Relaxed surfaces of FrRbS (Pnma)

Miller indices refer to the conventional cell with roughly a = 8.7 Å, b = 5.3 Å, c = 9.9 Å. A slab's termination, or an adsorbate's site, needn't be the most stable one. Unless it was free, the lattice is the bulk crystal's, which may come from another functional.

A (001) slab (8 Fr, 8 Rb and 8 S atoms), relaxed in r2SCAN+rVV10:
24
Lattice="5.2736 0 0 0 8.6734 0 0 0 35.047" pbc="T T F"
Fr 3.955 4.596 8.312
Rb 1.318 1.078 9.278
S 1.318 6.529 9.284
Rb 3.955 7.431 10.932
S 3.955 2.059 11.029
Fr 1.318 4.443 11.969
Fr 1.318 0.162 13.297
S 3.955 6.367 14.047
Rb 3.955 3.03 14.27
Rb 1.318 5.623 15.821
S 1.318 2.319 16.091
Fr 3.955 8.479 16.858
Fr 3.955 4.142 18.189
S 1.318 6.656 18.956
Rb 1.318 1.286 19.226
Rb 3.955 7.367 20.777
S 3.955 2.03 21
Fr 1.318 4.499 21.75
Fr 1.318 0.107 23.078
S 3.955 6.396 24.018
Rb 3.955 3.094 24.115
S 1.318 2.192 25.763
Rb 1.318 5.414 25.769
Fr 3.955 0.26 26.735

A (100) slab (8 Fr, 8 Rb and 8 S atoms), relaxed in r2SCAN+rVV10:
24
Lattice="5.2736 0 0 0 9.9018 0 0 0 33.6226" pbc="T T F"
Fr 1.318 3.155 8.611
Rb 1.318 9.001 9.301
S 3.955 1.178 9.992
S 1.318 6.045 10.592
Rb 3.955 4.332 11.243
Fr 3.955 8.188 12.187
Fr 1.318 1.792 12.701
Rb 1.318 5.718 13.838
S 3.955 3.845 14.52
S 1.318 8.855 14.788
Rb 3.955 0.728 15.543
Fr 3.955 6.733 16.594
Fr 1.318 3.169 17.028
Rb 1.318 9.174 18.079
S 3.955 1.047 18.834
S 1.318 6.056 19.102
Rb 3.955 4.184 19.785
Fr 3.955 8.109 20.922
Fr 1.318 1.713 21.435
Rb 1.318 5.57 22.379
S 3.955 3.856 23.031
S 1.318 8.724 23.63
Rb 3.955 0.9 24.322
Fr 3.955 6.747 25.012

A (011) slab (12 Fr, 12 Rb and 12 S atoms), relaxed in r2SCAN+rVV10 with the first 16 atoms held:
36
Lattice="8.6734 0 0 0 11.2185 0 0 0 29.9791" pbc="T T F"
Fr 8.461 2.162 12.32
Fr 4.549 7.771 12.32
Fr 4.125 3.447 13.005
Fr 0.212 9.057 13.005
Rb 5.612 0.027 14.17
Rb 7.399 5.636 14.17
S 2.322 0.345 14.34
S 2.015 5.955 14.34
S 6.659 2.785 15.639
S 6.351 8.394 15.639
Rb 1.275 3.104 15.809
Rb 3.062 8.713 15.809
Fr 4.549 5.292 16.974
Fr 8.461 10.901 16.974
Fr 4.125 0.968 17.659
Fr 0.212 6.578 17.659
Fr 0.598 0.207 8.538
Fr 3.739 5.817 8.538
Rb 5.644 2.499 9.453
Rb 7.366 8.109 9.453
S 2.442 2.806 9.804
S 1.895 8.415 9.804
S 6.469 5.31 10.902
S 6.542 10.919 10.902
Rb 1.055 5.511 11.109
Rb 3.281 11.12 11.109
Rb 7.618 3.229 18.87
Rb 5.392 8.838 18.87
S 2.205 3.429 19.077
S 2.132 9.039 19.077
S 6.779 0.325 20.175
S 6.231 5.934 20.175
Rb 1.308 0.631 20.526
Rb 3.029 6.24 20.526
Fr 4.935 2.923 21.441
Fr 8.076 8.532 21.441

A (102) slab (12 Fr, 12 Rb and 12 S atoms), relaxed in r2SCAN+rVV10:
36
Lattice="5.2736 0 0 0 19.9739 0 0 0 29.607" pbc="T T F"
Rb 1.318 15.957 8.56
Fr 3.955 19.804 8.969
Rb 3.955 8.171 9.25
Fr 3.955 4.059 9.748
S 3.955 16.531 10.138
S 1.318 6.421 10.389
S 1.318 1.295 10.668
S 3.955 10.923 10.902
Fr 1.318 13.177 11.134
Rb 1.318 9.363 11.852
Fr 1.318 18.019 12.248
Rb 1.318 3.991 12.598
Rb 3.955 0.981 12.685
Fr 3.955 6.995 13.199
Rb 3.955 15.438 13.377
Fr 3.955 11.374 14.228
S 3.955 3.708 14.482
S 1.318 13.96 14.708
S 3.955 18.455 14.899
S 1.318 8.733 15.125
Fr 1.318 1.067 15.379
Rb 1.318 16.977 16.23
Fr 1.318 5.446 16.408
Rb 1.318 11.461 16.922
Rb 3.955 8.45 17.009
Fr 3.955 14.397 17.359
Rb 3.955 3.079 17.755
Fr 3.955 19.238 18.473
S 1.318 1.519 18.705
S 3.955 11.146 18.939
S 3.955 6.02 19.218
S 1.318 15.884 19.469
Fr 1.318 8.382 19.859
Rb 1.318 4.27 20.357
Fr 1.318 12.612 20.638
Rb 3.955 16.458 21.047

A (102) slab (12 Fr, 12 Rb and 12 S atoms), relaxed in r2SCAN+rVV10:
36
Lattice="5.2736 0 0 0 19.9739 0 0 0 29.5913" pbc="T T F"
Rb 3.955 1.027 8.612
Fr 3.955 6.774 9.044
Rb 3.955 15.548 9.274
Fr 3.955 11.353 9.692
S 3.955 3.562 10.385
S 1.318 13.91 10.455
S 1.318 8.705 10.58
S 3.955 18.572 10.593
Fr 1.318 1.124 11.385
Rb 1.318 17.02 11.706
Fr 1.318 5.386 12.012
Rb 3.955 8.47 12.621
Rb 1.318 11.411 12.601
Fr 3.955 14.458 13.201
Rb 3.955 2.995 13.607
Fr 3.955 18.936 14.105
S 3.955 11.159 14.557
S 1.318 1.481 14.826
S 3.955 6.051 14.765
S 1.318 16.348 15.035
Fr 1.318 8.571 15.487
Rb 1.318 4.538 15.985
Fr 1.318 13.049 16.391
Rb 3.955 16.095 16.991
Rb 1.318 19.036 16.97
Fr 3.955 2.147 17.579
Rb 3.955 10.486 17.886
Fr 3.955 6.409 18.206
S 1.318 8.935 18.998
S 3.955 18.802 19.011
S 3.955 13.596 19.137
S 1.318 3.971 19.206
Fr 1.318 16.154 19.899
Rb 1.318 11.959 20.317
Fr 1.318 0.758 20.547
Rb 1.318 6.506 20.979

A (100) slab (12 Fr, 12 Rb and 12 S atoms), relaxed in r2SCAN+rVV10 with the first 14 atoms held:
36
Lattice="5.2736 0 0 0 9.9018 0 0 0 42.296" pbc="T T F"
Fr 3.955 6.698 16.599
Fr 1.318 3.204 17.023
Rb 1.318 9.17 18.086
S 3.955 1.093 18.826
S 1.318 6.044 19.133
Rb 3.955 4.219 19.873
Fr 3.955 8.155 20.936
Fr 1.318 1.747 21.36
Rb 1.318 5.683 22.423
S 3.955 3.857 23.163
S 1.318 8.808 23.47
Rb 3.955 0.732 24.21
Fr 3.955 6.698 25.273
Fr 1.318 3.204 25.697
Fr 1.318 3.154 8.605
Rb 1.318 9.001 9.295
S 3.955 1.176 9.99
S 1.318 6.045 10.587
Rb 3.955 4.33 11.236
Fr 3.955 8.188 12.187
Fr 1.318 1.789 12.7
Rb 1.318 5.716 13.828
S 3.955 3.846 14.509
S 1.318 8.845 14.793
Rb 3.955 0.73 15.546
Rb 1.318 9.172 26.75
S 3.955 1.057 27.503
S 1.318 6.056 27.787
Rb 3.955 4.186 28.468
Fr 3.955 8.113 29.596
Fr 1.318 1.714 30.109
Rb 1.318 5.571 31.06
S 3.955 3.857 31.709
S 1.318 8.726 32.306
Rb 3.955 0.9 33.001
Fr 3.955 6.747 33.691
